Relaxed structures: P63/mmc MoTe2(0001) on Pnma CaSc2O4(100)

6 cells of MoTe2(0001) on 2 of CaSc2O4(100), with [1-100] along [010]; the film is strained by +4.4% and +2.2% in the plane and −2.0% along its normal. The learned potential PET-MAD placed the film on the substrate, for up to three pairs of terminations. DFT then relaxed up to 6 Å on each side of the interface, with the rest of the substrate held and the rest of the film rigid, and the same atoms of each slab alone.

The interface (16 Ca, 24 Mo, 64 O, 32 Sc and 48 Te atoms), relaxed in r2SCAN+rVV10:
184
Lattice="6.2789 0 0 0 11.1033 0 0 0 60.48" pbc="T T F"
Ca 2.359 9.276 7.619
Ca 5.499 9.276 7.619
O 0.787 7.644 7.758
O 3.926 7.644 7.758
O 0.787 10.876 8.322
O 3.926 10.876 8.322
O 2.355 4.758 8.928
O 5.495 4.758 8.928
Sc 2.355 6.735 8.917
Sc 5.494 6.735 8.917
Sc 2.354 1.167 9.025
Sc 5.494 1.167 9.025
O 0.785 2.292 9.492
O 3.924 2.292 9.492
O 2.356 8.765 9.882
O 5.496 8.765 9.882
Sc 0.786 4.314 10.121
Sc 3.926 4.314 10.121
O 0.788 6.429 10.375
O 3.927 6.429 10.375
Sc 0.787 9.883 10.47
Sc 3.926 9.883 10.47
O 2.355 0.263 10.797
O 5.495 0.263 10.797
O 2.354 3.622 11.596
O 5.494 3.622 11.596
Ca 0.784 1.822 11.963
Ca 3.923 1.822 11.963
Ca 2.356 7.175 11.999
Ca 5.496 7.175 11.999
O 0.785 9.201 12.386
O 3.924 9.201 12.386
O 0.785 5.813 13.16
O 3.924 5.813 13.16
O 2.355 0.845 13.577
O 5.494 0.845 13.577
Sc 2.355 4.363 13.577
Sc 5.494 4.363 13.577
Sc 2.355 9.858 13.664
Sc 5.494 9.858 13.664
O 0.785 3.153 14.136
O 3.924 3.153 14.136
O 2.355 7.95 14.527
O 5.494 7.95 14.527
Sc 0.785 1.245 14.999
Sc 3.924 1.245 14.999
Sc 0.785 6.74 15.086
Sc 3.924 6.74 15.086
O 0.785 10.259 15.086
O 3.924 10.259 15.086
O 2.355 5.29 15.503
O 5.494 5.29 15.503
O 2.355 1.916 16.294
O 5.494 1.916 16.294
Ca 0.785 3.852 16.634
Ca 3.924 3.852 16.634
Ca 2.355 9.404 16.74
Ca 5.494 9.404 16.74
O 0.785 7.467 17.08
O 3.924 7.467 17.08
O 0.785 10.842 17.871
O 3.924 10.842 17.871
Sc 2.355 1.189 18.288
Sc 5.494 1.189 18.288
O 2.355 4.707 18.288
O 5.494 4.707 18.288
Sc 2.355 6.797 18.375
Sc 5.494 6.797 18.375
O 0.785 2.398 18.847
O 3.924 2.398 18.847
O 2.355 8.705 19.238
O 5.494 8.705 19.238
Sc 0.785 4.306 19.71
Sc 3.924 4.306 19.71
O 0.785 6.396 19.797
O 3.924 6.396 19.797
Sc 0.785 9.915 19.797
Sc 3.924 9.915 19.797
O 2.355 0.261 20.214
O 5.494 0.261 20.214
O 2.353 3.646 20.989
O 5.495 3.646 20.988
Ca 0.785 1.63 21.363
Ca 3.924 1.633 21.361
Ca 2.355 7.363 21.404
Ca 5.494 7.363 21.404
O 0.785 9.177 21.798
O 3.924 9.176 21.797
O 0.785 5.82 22.571
O 3.924 5.819 22.573
Sc 2.353 4.337 22.896
Sc 5.494 4.338 22.895
O 2.355 0.862 22.998
O 5.494 0.863 22.999
Sc 2.353 9.854 23.26
Sc 5.496 9.855 23.26
O 0.784 3.206 23.494
O 3.924 3.197 23.474
O 2.354 7.847 23.906
O 5.494 7.848 23.907
Sc 0.787 1.191 24.446
Sc 3.924 1.18 24.436
Sc 0.784 6.716 24.351
Sc 3.924 6.715 24.353
O 0.785 10.31 24.48
O 3.924 10.305 24.482
O 2.355 5.311 25
O 5.492 5.313 24.998
O 2.356 2.06 25.618
O 5.496 2.067 25.628
Ca 3.918 3.731 25.707
Ca 0.777 3.761 25.742
Te 4.145 0.793 28.588
Te 1.019 6.335 28.64
Te 4.141 8.195 28.612
Te 0.998 10.05 28.599
Te 1.024 2.624 28.708
Te 4.169 4.499 28.751
Mo 6.22 0.773 30.384
Mo 3.131 2.599 30.424
Mo 0.011 4.505 30.446
Mo 3.099 6.372 30.411
Mo 6.249 8.189 30.37
Mo 3.111 10.057 30.364
Te 4.154 8.222 32.133
Te 1.009 10.036 32.12
Te 4.149 0.756 32.163
Te 1.012 2.607 32.168
Te 4.151 4.497 32.168
Te 1.013 6.378 32.173
Te 6.264 0.788 35.679
Te 3.124 2.638 35.679
Te 6.264 4.489 35.679
Te 3.124 6.34 35.679
Te 6.264 8.19 35.679
Te 3.124 10.041 35.679
Mo 4.16 0.787 37.44
Mo 1.021 2.637 37.44
Mo 4.16 4.488 37.44
Mo 1.021 6.338 37.44
Mo 4.16 8.189 37.44
Mo 1.021 10.04 37.44
Te 6.262 0.786 39.2
Te 3.123 2.636 39.2
Te 6.262 4.487 39.2
Te 3.123 6.337 39.2
Te 6.262 8.188 39.2
Te 3.123 10.039 39.2
Te 4.153 0.783 42.635
Te 1.014 2.633 42.635
Te 4.153 4.484 42.635
Te 1.014 6.335 42.635
Te 4.153 8.185 42.635
Te 1.014 10.036 42.635
Mo 6.255 0.782 44.396
Mo 3.116 2.633 44.396
Mo 6.255 4.484 44.396
Mo 3.116 6.334 44.396
Mo 6.255 8.185 44.396
Mo 3.116 10.035 44.396
Te 4.154 0.779 46.157
Te 1.015 2.63 46.157
Te 4.154 4.48 46.157
Te 1.015 6.331 46.157
Te 4.154 8.181 46.157
Te 1.015 10.032 46.157
Te 0.008 0.776 49.529
Te 3.147 2.627 49.529
Te 0.008 4.477 49.529
Te 3.147 6.328 49.529
Te 0.008 8.178 49.529
Te 3.147 10.029 49.529
Mo 4.183 0.776 51.285
Mo 1.044 2.627 51.285
Mo 4.183 4.478 51.285
Mo 1.044 6.328 51.285
Mo 4.183 8.179 51.285
Mo 1.044 10.029 51.285
Te 0.008 0.774 53.04
Te 3.147 2.624 53.04
Te 0.008 4.475 53.04
Te 3.147 6.326 53.04
Te 0.008 8.176 53.04
Te 3.147 10.027 53.04

The strained slab of P63/mmc MoTe2(0001) alone (24 Mo and 48 Te atoms), relaxed in r2SCAN+rVV10:
72
Lattice="6.2789 0 0 0 11.1033 0 0 0 38.4" pbc="T T F"
Te 4.151 0.793 7.081
Te 1.012 2.643 7.081
Te 4.151 4.494 7.081
Te 1.012 6.344 7.081
Te 4.151 8.195 7.081
Te 1.012 10.045 7.081
Mo 6.252 0.796 8.837
Mo 3.113 2.647 8.837
Mo 6.252 4.497 8.837
Mo 3.113 6.348 8.837
Mo 6.252 8.199 8.837
Mo 3.113 10.049 8.837
Te 4.151 0.796 10.592
Te 1.011 2.647 10.592
Te 4.151 4.498 10.592
Te 1.011 6.348 10.592
Te 4.151 8.199 10.592
Te 1.011 10.049 10.592
Te 0 0.79 13.958
Te 3.139 2.64 13.958
Te 0 4.491 13.958
Te 3.139 6.341 13.958
Te 0 8.192 13.958
Te 3.139 10.043 13.958
Mo 4.175 0.789 15.72
Mo 1.036 2.639 15.72
Mo 4.175 4.49 15.72
Mo 1.036 6.34 15.72
Mo 4.175 8.191 15.72
Mo 1.036 10.041 15.72
Te 6.277 0.788 17.48
Te 3.137 2.638 17.48
Te 6.277 4.489 17.48
Te 3.137 6.34 17.48
Te 6.277 8.19 17.48
Te 3.137 10.041 17.48
Te 4.168 0.785 20.914
Te 1.028 2.635 20.914
Te 4.168 4.486 20.914
Te 1.028 6.337 20.914
Te 4.168 8.187 20.914
Te 1.028 10.038 20.914
Mo 6.27 0.784 22.675
Mo 3.131 2.635 22.675
Mo 6.27 4.486 22.675
Mo 3.131 6.336 22.675
Mo 6.27 8.187 22.675
Mo 3.131 10.037 22.675
Te 4.169 0.781 24.436
Te 1.029 2.631 24.436
Te 4.169 4.482 24.436
Te 1.029 6.333 24.436
Te 4.169 8.183 24.436
Te 1.029 10.034 24.436
Te 0.022 0.778 27.809
Te 3.162 2.629 27.809
Te 0.022 4.479 27.809
Te 3.162 6.33 27.809
Te 0.022 8.181 27.809
Te 3.162 10.031 27.809
Mo 4.198 0.779 29.564
Mo 1.058 2.629 29.564
Mo 4.198 4.48 29.564
Mo 1.058 6.33 29.564
Mo 4.198 8.181 29.564
Mo 1.058 10.031 29.564
Te 0.023 0.776 31.319
Te 3.162 2.627 31.319
Te 0.023 4.477 31.319
Te 3.162 6.328 31.319
Te 0.023 8.178 31.319
Te 3.162 10.029 31.319
